Relaxed structures: Pm-3m Ca3SnO(110) on Pnna SnWO4(110)

2 cells of Ca3SnO(110) on 1 of SnWO4(110), with [001] along [001]; the film is strained by +3.6% and −5.0% in the plane and +0.2% along its normal. The learned potential PET-MAD placed the film on the substrate, for up to three pairs of terminations. DFT then relaxed up to 6 Å on each side of the interface, with the rest of the substrate held and the rest of the film rigid, and the same atoms of each slab alone.

The slab of Pnna SnWO4(110) alone (72 O, 18 Sn and 18 W atoms), relaxed in r2SCAN+rVV10:
108
Lattice="4.9797 0 0 0 12.9258 0 0 0 38.4" pbc="T T F"
O 4.629 11.828 7.523
Sn 1.373 10.026 8.116
O 3.274 1.347 8.218
O 4.536 6.39 8.52
O 1.852 7.836 8.547
W 3.833 12.743 8.788
O 1.906 4.911 8.953
O 2.414 11.695 9.346
W 1.033 6.47 9.368
Sn 1.394 3.178 9.98
O 0.023 0.12 10.121
O 0.465 10.367 10.07
Sn 3.868 8.919 10.645
O 0.179 4.868 10.909
O 0.456 7.534 10.864
O 2.707 6.106 11.191
W 1.282 11.806 11.199
O 2.165 0.417 11.489
O 2.924 3.367 11.572
O 2.511 10.714 11.99
W 3.767 5.014 12.063
O 0.056 11.784 12.496
O 4.509 9.222 12.684
Sn 3.559 1.482 12.806
Sn 1.166 7.691 12.953
O 4.529 6.304 13.226
O 4.949 3.7 13.348
W 3.735 10.63 13.712
O 2.491 4.754 13.778
O 2.982 12.312 14.136
O 1.998 2.058 14.185
O 2.489 9.616 14.544
W 1.245 3.739 14.61
O 0.001 10.622 15.024
O 0.492 8.045 15.184
Sn 1.387 0.123 15.416
Sn 3.877 6.586 15.416
O 0.492 5.127 15.649
O 0.001 2.55 15.809
W 1.245 9.433 16.223
O 2.489 3.556 16.289
O 1.998 11.114 16.647
O 2.982 0.86 16.697
W 3.735 2.542 17.121
O 2.491 8.418 17.055
O 4.978 9.425 17.535
O 4.487 6.847 17.695
Sn 1.103 5.389 17.927
Sn 3.593 11.851 17.927
O 4.487 3.93 18.16
O 4.978 1.352 18.32
W 3.735 8.235 18.734
O 2.491 2.359 18.8
O 2.982 9.917 19.158
O 1.998 12.589 19.207
W 1.245 1.344 19.632
O 2.489 7.221 19.566
O 0.001 8.227 20.046
O 0.492 5.65 20.206
Sn 3.877 4.191 20.438
Sn 1.387 10.654 20.438
O 0.492 2.732 20.671
O 0.001 0.155 20.831
W 1.245 7.038 21.245
O 2.489 1.161 21.311
O 1.998 8.719 21.669
O 2.982 11.391 21.718
W 3.735 0.147 22.143
O 2.491 6.024 22.077
O 4.978 7.03 22.557
O 4.487 4.452 22.716
Sn 1.103 2.994 22.949
Sn 3.593 9.457 22.949
O 4.487 1.535 23.182
O 4.978 11.883 23.342
W 3.735 5.84 23.756
O 2.491 12.89 23.822
O 2.982 7.522 24.18
O 1.998 10.194 24.23
O 2.489 4.826 24.588
W 1.245 11.875 24.654
O 0.036 5.848 25.006
O 0.526 3.227 25.183
Sn 3.894 1.831 25.431
Sn 1.384 8.224 25.474
O 0.509 0.375 25.71
O 4.761 10.692 25.717
W 1.247 4.608 26.26
O 2.288 11.651 26.424
O 2.02 6.294 26.692
O 2.777 8.987 26.932
W 3.691 10.687 27.161
O 2.356 3.6 27.26
O 4.818 4.743 27.346
O 4.494 2.065 27.713
Sn 1.062 0.524 27.861
Sn 3.587 6.897 27.979
O 4.464 12.07 28.044
O 0.035 9.466 28.128
W 3.807 3.402 28.832
O 2.619 10.568 29.028
O 2.953 5.14 29.23
W 1.367 9.323 29.34
O 1.966 7.586 29.384
O 0.304 3.846 29.785
O 2.895 2.487 29.948
Sn 1.418 5.468 30.538
O 0.684 9.627 30.871

The strained slab of Pm-3m Ca3SnO(110) alone (42 Ca, 14 O and 14 Sn atoms), relaxed in r2SCAN+rVV10:
70
Lattice="4.9797 0 0 0 12.9258 0 0 0 38.4" pbc="T T F"
Ca 3.789 4.914 7.662
Ca 3.789 11.378 7.663
Ca 1.3 2.893 9.008
O 3.789 3.146 9.042
Sn 1.3 6.135 9.029
Ca 1.301 9.356 9.006
O 3.788 9.61 9.041
Sn 1.299 12.598 9.029
Ca 3.79 1.286 10.485
Ca 3.79 7.749 10.485
Ca 3.791 4.506 10.848
Ca 3.79 10.969 10.848
Sn 1.301 2.968 12.398
Ca 1.302 6.241 12.396
O 3.791 6.231 12.404
Sn 1.301 9.431 12.398
Ca 1.302 12.704 12.397
O 3.791 12.694 12.405
Ca 3.793 1.385 14.088
Ca 3.792 4.615 14.089
Ca 3.793 7.848 14.088
Ca 3.792 11.078 14.089
Ca 1.303 3 15.793
O 3.792 3 15.793
Sn 1.303 6.232 15.792
Ca 1.303 9.463 15.793
O 3.792 9.463 15.793
Sn 1.303 12.695 15.792
Ca 3.792 1.384 17.497
Ca 3.793 4.617 17.496
Ca 3.792 7.847 17.497
Ca 3.793 11.08 17.496
Sn 1.303 3 19.2
Ca 1.303 6.232 19.201
O 3.792 6.231 19.201
Sn 1.303 9.463 19.2
Ca 1.303 12.695 19.201
O 3.792 12.694 19.201
Ca 3.793 1.385 20.904
Ca 3.792 4.615 20.905
Ca 3.793 7.848 20.904
Ca 3.792 11.078 20.905
Ca 1.303 3 22.609
O 3.792 3 22.609
Sn 1.303 6.232 22.608
Ca 1.303 9.463 22.609
O 3.792 9.463 22.609
Sn 1.303 12.695 22.608
Ca 3.792 1.384 24.313
Ca 3.793 4.617 24.312
Ca 3.792 7.847 24.313
Ca 3.793 11.08 24.312
Sn 1.299 2.976 25.999
Ca 1.302 6.249 26.005
O 3.788 6.232 25.986
Sn 1.299 9.439 25.999
Ca 1.302 12.712 26.005
O 3.788 12.695 25.986
Ca 3.792 4.506 27.554
Ca 3.792 10.969 27.554
Ca 3.793 1.28 27.913
Ca 3.793 7.743 27.913
Ca 1.302 2.878 29.427
O 3.782 3.14 29.388
Sn 1.299 6.118 29.353
Ca 1.302 9.341 29.427
O 3.782 9.603 29.388
Sn 1.299 12.581 29.353
Ca 3.787 4.921 30.747
Ca 3.787 11.384 30.747

The interface (42 Ca, 86 O, 32 Sn and 18 W atoms), relaxed in r2SCAN+rVV10:
178
Lattice="4.9797 0 0 0 12.9258 0 0 0 64" pbc="T T F"
O 0.737 1.006 7.732
O 2.176 2.98 9.207
W 1.373 1.382 9.267
O 2.516 0.08 9.78
O 4.971 1.472 10.465
O 4.666 11.822 10.632
Sn 3.56 3.813 10.688
Sn 1.373 10.6 10.894
O 0.005 6.353 11.093
W 3.763 0.209 11.534
O 2.479 7.3 11.647
O 2.903 1.895 11.785
O 1.959 4.505 11.914
O 2.355 12.066 12.211
W 1.228 6.293 12.301
O 0.564 10.472 12.931
O 4.787 0.15 12.991
Sn 1.366 2.804 13.184
Sn 3.908 8.955 13.315
O 0.473 7.595 13.544
O 0.018 4.95 13.628
O 2.493 5.965 14.126
W 1.253 11.855 14.072
O 2.042 0.526 14.435
O 2.992 3.258 14.498
W 3.739 4.973 14.903
O 2.487 10.8 14.854
O 4.978 11.82 15.355
O 4.487 9.242 15.515
Sn 3.593 1.321 15.748
Sn 1.103 7.784 15.748
O 4.487 6.325 15.981
O 4.978 3.747 16.14
O 2.491 4.754 16.62
W 3.735 10.63 16.554
O 1.998 2.058 17.028
O 2.982 12.312 16.979
O 2.489 9.616 17.387
W 1.245 3.739 17.452
O 0.001 10.622 17.866
O 0.492 8.045 18.026
Sn 1.387 0.123 18.259
Sn 3.877 6.586 18.259
O 0.492 5.127 18.492
O 0.001 2.55 18.651
O 2.489 3.556 19.131
W 1.245 9.433 19.065
O 2.982 0.86 19.539
O 1.998 11.114 19.49
O 2.491 8.418 19.898
W 3.735 2.542 19.963
O 4.978 9.425 20.378
O 4.487 6.847 20.537
Sn 1.103 5.389 20.77
Sn 3.593 11.851 20.77
O 4.487 3.93 21.003
O 4.978 1.352 21.162
O 2.491 2.359 21.642
W 3.735 8.235 21.576
O 2.982 9.917 22.001
O 1.998 12.589 22.05
O 2.489 7.221 22.409
W 1.245 1.344 22.474
O 0.001 8.227 22.889
O 0.492 5.65 23.048
Sn 3.877 4.191 23.281
Sn 1.387 10.654 23.281
O 0.492 2.732 23.514
O 0.001 0.155 23.673
W 1.245 7.038 24.087
O 2.489 1.161 24.153
O 1.998 8.719 24.512
O 2.982 11.391 24.561
O 2.491 6.024 24.92
W 3.735 0.147 24.985
O 4.978 7.03 25.399
O 4.487 4.452 25.559
Sn 1.103 2.994 25.792
Sn 3.593 9.457 25.792
O 4.487 1.535 26.025
O 4.978 11.883 26.184
W 3.722 5.808 26.63
O 2.528 12.89 26.73
O 2.959 7.503 27.044
O 2.011 10.206 27.121
O 2.545 4.813 27.531
W 1.241 11.844 27.478
O 0.045 5.849 27.879
Sn 3.899 1.775 28.144
O 0.503 3.227 28.14
Sn 1.311 8.067 28.266
O 4.638 10.73 28.425
O 0.47 0.349 28.478
W 1.169 4.588 29.272
O 2.062 11.553 29.413
O 1.889 6.363 29.606
O 2.907 8.885 29.674
W 3.687 10.626 29.895
O 2.367 3.698 30.209
O 4.87 4.634 30.48
Sn 1.151 0.284 30.657
O 4.126 12.3 30.709
O 0.196 9.881 30.903
Sn 3.18 7.238 31.023
O 3.061 10.059 31.995
Ca 3.591 3.761 32.168
O 1.5 7.896 32.177
W 1.321 9.773 32.361
O 1.265 11.953 32.42
Ca 3.75 11.93 32.902
Ca 0.933 6.778 34.105
Sn 1.067 3.489 34.4
Ca 1.175 0.295 34.472
O 3.587 6.781 34.622
O 3.524 0.173 34.725
Sn 0.882 9.973 34.934
Ca 3.588 1.968 36.033
Ca 3.514 5.116 35.975
Ca 3.447 8.301 36.133
Ca 3.511 11.634 36.383
Ca 1.041 3.504 37.822
O 3.524 3.48 37.894
Sn 1.016 6.718 37.935
Sn 1.025 0.256 37.959
Ca 1.008 9.914 38.019
O 3.485 9.947 37.988
Ca 3.512 1.865 39.593
Ca 3.511 5.098 39.595
Ca 3.512 8.328 39.593
Ca 3.511 11.561 39.595
Ca 1.022 0.25 41.298
O 3.511 0.25 41.298
Sn 1.022 3.481 41.297
Ca 1.022 6.713 41.298
O 3.511 6.713 41.298
Sn 1.022 9.944 41.297
Ca 3.511 1.866 43.003
Ca 3.512 5.096 43.001
Ca 3.511 8.329 43.003
Ca 3.512 11.559 43.001
Sn 1.022 0.25 44.705
Ca 1.022 3.481 44.706
O 3.511 3.482 44.706
Sn 1.022 6.713 44.705
Ca 1.022 9.944 44.706
O 3.511 9.945 44.706
Ca 3.512 1.865 46.409
Ca 3.511 5.098 46.411
Ca 3.512 8.328 46.409
Ca 3.511 11.561 46.411
Ca 1.022 0.25 48.114
O 3.511 0.25 48.114
Sn 1.022 3.481 48.114
Ca 1.022 6.713 48.114
O 3.511 6.713 48.114
Sn 1.022 9.944 48.114
Ca 3.511 1.866 49.819
Ca 3.512 5.096 49.817
Ca 3.511 8.329 49.819
Ca 3.512 11.559 49.817
Sn 1.018 0.274 51.504
Ca 1.02 3.464 51.51
O 3.507 3.481 51.491
Sn 1.018 6.737 51.504
Ca 1.02 9.927 51.51
O 3.507 9.943 51.491
Ca 3.51 5.207 53.059
Ca 3.51 11.669 53.059
Ca 3.512 1.97 53.418
Ca 3.512 8.433 53.418
O 3.5 0.11 54.893
Ca 1.02 0.372 54.932
Sn 1.018 3.595 54.858
O 3.5 6.573 54.893
Ca 1.02 6.835 54.932
Sn 1.018 10.058 54.858
Ca 3.506 4.792 56.252
Ca 3.506 11.255 56.252

The slab of Pnna SnWO4(110) alone (72 O, 18 Sn and 18 W atoms), relaxed in r2SCAN+rVV10:
108
Lattice="4.9797 0 0 0 12.9258 0 0 0 40.32" pbc="T T F"
O 0.737 1.006 7.124
O 2.176 2.98 8.598
W 1.373 1.382 8.659
O 2.516 0.08 9.172
O 4.971 1.472 9.856
O 4.666 11.822 10.023
Sn 3.56 3.813 10.079
Sn 1.373 10.6 10.285
O 0.005 6.353 10.484
W 3.763 0.209 10.925
O 2.479 7.3 11.039
O 2.903 1.895 11.177
O 1.959 4.505 11.306
O 2.355 12.066 11.602
W 1.228 6.293 11.693
O 0.564 10.472 12.323
O 4.787 0.15 12.383
Sn 1.366 2.804 12.576
Sn 3.908 8.955 12.706
O 0.473 7.595 12.935
O 0.018 4.95 13.019
O 2.493 5.965 13.518
W 1.253 11.855 13.464
O 2.042 0.526 13.827
O 2.992 3.258 13.889
O 2.487 10.8 14.245
W 3.739 4.973 14.294
O 4.978 11.82 14.747
O 4.487 9.242 14.907
Sn 3.593 1.321 15.139
Sn 1.103 7.784 15.139
O 4.487 6.325 15.372
O 4.978 3.747 15.532
W 3.735 10.63 15.946
O 2.491 4.754 16.012
O 1.998 2.058 16.42
O 2.982 12.312 16.37
W 1.245 3.739 16.844
O 2.489 9.616 16.778
O 0.001 10.622 17.258
O 0.492 8.045 17.418
Sn 1.387 0.123 17.65
Sn 3.877 6.586 17.65
O 0.492 5.127 17.883
O 0.001 2.55 18.043
O 2.489 3.556 18.523
W 1.245 9.433 18.457
O 2.982 0.86 18.931
O 1.998 11.114 18.881
O 2.491 8.418 19.289
W 3.735 2.542 19.355
O 4.978 9.425 19.769
O 4.487 6.847 19.929
Sn 1.103 5.389 20.161
Sn 3.593 11.851 20.161
O 4.487 3.93 20.394
O 4.978 1.352 20.554
O 2.491 2.359 21.034
W 3.735 8.235 20.968
O 2.982 9.917 21.392
O 1.998 12.589 21.442
O 2.489 7.221 21.8
W 1.245 1.344 21.866
O 0.001 8.227 22.28
O 0.492 5.65 22.44
Sn 3.877 4.191 22.672
Sn 1.387 10.654 22.672
O 0.492 2.732 22.905
O 0.001 0.155 23.065
O 2.489 1.161 23.545
W 1.245 7.038 23.479
O 1.998 8.719 23.903
O 2.982 11.391 23.953
O 2.491 6.024 24.311
W 3.735 0.147 24.377
O 4.978 7.03 24.791
O 4.487 4.452 24.951
Sn 1.103 2.994 25.183
Sn 3.593 9.457 25.183
O 4.487 1.535 25.416
O 4.978 11.883 25.576
W 3.734 5.812 26.014
O 2.487 12.895 26.081
O 2.984 7.529 26.432
O 2.041 10.237 26.51
O 2.479 4.822 26.785
W 1.251 11.838 26.866
O 4.976 5.826 27.311
O 0.454 3.195 27.395
Sn 3.903 1.817 27.6
Sn 1.363 7.988 27.734
O 4.782 10.631 27.943
O 0.553 0.316 27.996
W 1.232 4.491 28.616
O 2.348 11.64 28.717
O 1.964 6.285 28.984
O 2.888 8.883 29.14
O 2.513 3.502 29.241
W 3.765 10.566 29.406
O 0.05 4.438 29.864
Sn 1.363 0.184 30.02
Sn 3.548 6.952 30.218
O 4.659 11.89 30.302
O 4.95 9.313 30.475
O 2.512 10.699 31.149
O 2.183 7.782 31.697
W 1.38 9.382 31.655
O 0.772 9.743 33.201

The interface (42 Ca, 86 O, 32 Sn and 18 W atoms), relaxed in r2SCAN+rVV10:
178
Lattice="4.9797 0 0 0 12.9258 0 0 0 61.44" pbc="T T F"
O 0.016 7.268 6.77
O 2.666 8.786 6.902
Sn 0.771 5.305 7.14
O 2.664 6.06 7.386
W 3.556 7.634 7.795
O 4.501 12.296 8.498
Sn 0.883 10.405 8.762
O 4.402 8.905 9.039
O 0.026 6.132 9.123
O 3.019 1.711 9.595
O 2.433 7.365 9.589
W 3.695 0.105 9.889
O 2.059 4.625 10.007
O 2.376 11.884 10.33
W 1.285 6.232 10.408
O 0.383 10.575 10.942
Sn 1.51 2.853 11.024
O 4.916 0.27 11.168
Sn 3.856 8.931 11.23
O 0.481 7.534 11.535
O 0.106 4.941 11.734
O 2.583 6.017 12.119
W 1.249 11.817 12.143
O 2.146 0.463 12.444
O 2.998 3.292 12.51
O 2.434 10.738 12.937
W 3.775 4.974 12.962
O 4.978 11.82 13.426
O 4.487 9.242 13.585
Sn 3.593 1.321 13.818
Sn 1.103 7.784 13.818
O 4.487 6.325 14.051
O 4.978 3.747 14.21
W 3.735 10.63 14.625
O 2.491 4.754 14.691
O 2.982 12.312 15.049
O 1.998 2.058 15.098
W 1.245 3.739 15.523
O 2.489 9.616 15.457
O 0.001 10.622 15.937
O 0.492 8.045 16.096
Sn 1.387 0.123 16.329
Sn 3.877 6.586 16.329
O 0.492 5.127 16.562
O 0.001 2.55 16.721
W 1.245 9.433 17.136
O 2.489 3.556 17.201
O 2.982 0.86 17.609
O 1.998 11.114 17.56
W 3.735 2.542 18.034
O 2.491 8.418 17.968
O 4.978 9.425 18.448
O 4.487 6.847 18.607
Sn 1.103 5.389 18.84
Sn 3.593 11.851 18.84
O 4.487 3.93 19.073
O 4.978 1.352 19.233
W 3.735 8.235 19.647
O 2.491 2.359 19.713
O 2.982 9.917 20.071
O 1.998 12.589 20.12
W 1.245 1.344 20.545
O 2.489 7.221 20.479
O 0.001 8.227 20.959
O 0.492 5.65 21.118
Sn 3.877 4.191 21.351
Sn 1.387 10.654 21.351
O 0.492 2.732 21.584
O 0.001 0.155 21.744
O 2.489 1.161 22.224
W 1.245 7.038 22.158
O 1.998 8.719 22.582
O 2.982 11.391 22.631
O 2.491 6.024 22.99
W 3.735 0.147 23.056
O 4.978 7.03 23.47
O 4.487 4.452 23.629
Sn 1.103 2.994 23.862
Sn 3.593 9.457 23.862
O 4.487 1.535 24.095
O 4.978 11.883 24.255
W 3.735 5.883 24.535
O 2.455 0.043 24.781
O 2.923 7.53 25.134
O 2.057 10.322 25.207
O 2.635 4.798 25.592
W 1.234 11.9 25.583
O 0.149 5.983 25.84
O 0.524 3.219 26.015
Sn 3.878 1.873 26.188
Sn 1.224 7.892 26.364
O 0.451 0.438 26.665
O 0.012 10.705 26.879
W 1.251 4.734 27.007
O 2.403 11.804 27.41
O 1.932 6.323 27.617
O 4.716 4.704 28.081
O 2.23 3.628 28.183
W 3.833 11.077 28.194
Sn 1.381 1.394 28.54
O 4.548 2.221 29.01
O 3.423 9.617 29.126
O 4.48 12.235 29.359
W 3.747 3.998 29.63
O 2.897 5.573 30.049
Sn 1.015 6.448 30.24
O 0.267 4.429 30.599
O 2.793 2.926 30.731
Ca 3.84 0.93 30.921
Ca 3.806 8.594 31.192
Ca 1.398 3.743 32.477
Ca 1.349 10.407 32.843
O 3.854 10.146 32.876
Sn 1.4 7.199 33
Sn 1.36 0.551 33.05
O 4.045 3.768 33.16
Ca 3.911 5.449 34.387
Ca 3.848 11.899 34.441
Ca 3.898 2.19 34.534
Ca 3.875 8.676 34.605
Ca 1.386 0.533 36.256
O 3.875 0.505 36.317
Sn 1.406 3.786 36.343
Ca 1.397 6.978 36.258
O 3.888 7.024 36.305
Sn 1.385 10.222 36.3
Ca 3.883 5.373 37.95
Ca 3.883 11.836 37.95
Ca 3.881 2.143 37.951
Ca 3.881 8.606 37.951
Sn 1.392 0.526 39.654
Ca 1.392 3.758 39.655
O 3.882 3.758 39.655
Sn 1.392 6.989 39.654
Ca 1.392 10.221 39.655
O 3.882 10.221 39.655
Ca 3.883 2.141 41.358
Ca 3.881 5.375 41.359
Ca 3.883 8.604 41.358
Ca 3.881 11.837 41.359
Ca 1.392 0.526 43.063
O 3.882 0.527 43.063
Sn 1.392 3.758 43.062
Ca 1.392 6.989 43.063
O 3.882 6.99 43.063
Sn 1.392 10.221 43.062
Ca 3.881 2.143 44.767
Ca 3.883 5.373 44.766
Ca 3.881 8.606 44.767
Ca 3.883 11.836 44.766
Sn 1.392 0.526 46.47
Ca 1.392 3.758 46.471
O 3.882 3.758 46.471
Sn 1.392 6.989 46.47
Ca 1.392 10.221 46.471
O 3.882 10.221 46.471
Ca 3.883 2.141 48.174
Ca 3.881 5.375 48.175
Ca 3.883 8.604 48.174
Ca 3.881 11.837 48.175
O 3.877 0.526 49.848
O 3.877 6.989 49.848
Ca 1.391 0.509 49.867
Sn 1.388 3.782 49.86
Ca 1.391 6.972 49.867
Sn 1.388 10.245 49.86
Ca 3.881 2.252 51.416
Ca 3.881 8.715 51.416
Ca 3.883 5.478 51.775
Ca 3.883 11.941 51.775
Sn 1.389 0.64 53.215
O 3.871 3.618 53.249
Sn 1.389 7.103 53.215
O 3.871 10.081 53.249
Ca 1.391 3.88 53.289
Ca 1.391 10.343 53.289
Ca 3.876 1.837 54.609
Ca 3.876 8.3 54.609

The slab of Pnna SnWO4(110) alone (72 O, 18 Sn and 18 W atoms), relaxed in r2SCAN+rVV10:
108
Lattice="4.9797 0 0 0 12.9258 0 0 0 38.4" pbc="T T F"
O 0.016 7.268 7.133
O 2.666 8.786 7.265
Sn 0.771 5.305 7.503
O 2.664 6.06 7.749
W 3.556 7.634 8.158
O 4.501 12.296 8.86
Sn 0.883 10.405 9.124
O 4.402 8.905 9.402
O 0.026 6.132 9.485
O 3.019 1.711 9.958
O 2.433 7.365 9.952
W 3.695 0.105 10.252
O 2.059 4.625 10.37
O 2.376 11.884 10.693
W 1.285 6.232 10.771
O 0.383 10.575 11.304
Sn 1.51 2.853 11.386
O 4.916 0.27 11.53
Sn 3.856 8.931 11.592
O 0.481 7.534 11.897
O 0.106 4.941 12.097
O 2.583 6.017 12.482
W 1.249 11.817 12.505
O 2.146 0.463 12.807
O 2.998 3.292 12.873
W 3.775 4.974 13.325
O 2.434 10.738 13.299
O 4.978 11.82 13.788
O 4.487 9.242 13.948
Sn 3.593 1.321 14.181
Sn 1.103 7.784 14.181
O 4.487 6.325 14.414
O 4.978 3.747 14.573
W 3.735 10.63 14.987
O 2.491 4.754 15.053
O 2.982 12.312 15.412
O 1.998 2.058 15.461
O 2.489 9.616 15.819
W 1.245 3.739 15.885
O 0.001 10.622 16.299
O 0.492 8.045 16.459
Sn 1.387 0.123 16.692
Sn 3.877 6.586 16.692
O 0.492 5.127 16.925
O 0.001 2.55 17.084
W 1.245 9.433 17.498
O 2.489 3.556 17.564
O 1.998 11.114 17.923
O 2.982 0.86 17.972
O 2.491 8.418 18.331
W 3.735 2.542 18.396
O 4.978 9.425 18.81
O 4.487 6.847 18.97
Sn 1.103 5.389 19.203
Sn 3.593 11.851 19.203
O 4.487 3.93 19.436
O 4.978 1.352 19.595
W 3.735 8.235 20.009
O 2.491 2.359 20.075
O 2.982 9.917 20.434
O 1.998 12.589 20.483
O 2.489 7.221 20.841
W 1.245 1.344 20.907
O 0.001 8.227 21.321
O 0.492 5.65 21.481
Sn 3.877 4.191 21.714
Sn 1.387 10.654 21.714
O 0.492 2.732 21.947
O 0.001 0.155 22.106
W 1.245 7.038 22.52
O 2.489 1.161 22.586
O 1.998 8.719 22.945
O 2.982 11.391 22.994
W 3.735 0.147 23.418
O 2.491 6.024 23.352
O 4.978 7.03 23.832
O 4.487 4.452 23.992
Sn 1.103 2.994 24.225
Sn 3.593 9.457 24.225
O 4.487 1.535 24.458
O 4.978 11.883 24.617
O 2.432 0.034 25.105
W 3.769 5.812 25.066
O 2.995 7.496 25.534
O 2.151 10.304 25.606
O 2.576 4.771 25.921
W 1.249 11.879 25.906
O 0.09 5.836 26.311
O 0.47 3.248 26.501
Sn 3.848 1.845 26.785
O 4.905 10.506 26.866
Sn 1.512 7.929 27.016
O 0.378 0.213 27.091
W 1.277 4.556 27.617
O 2.362 11.817 27.71
O 2.044 6.166 28.03
W 3.688 10.669 28.151
O 2.426 3.422 28.441
O 3.017 9.066 28.46
O 0.028 4.657 28.92
O 4.397 1.886 28.98
Sn 0.87 0.388 29.27
O 4.496 11.415 29.535
W 3.539 3.143 30.224
O 2.646 4.716 30.641
Sn 0.753 5.452 30.898
O 2.649 1.982 31.103
O 0 3.497 31.259
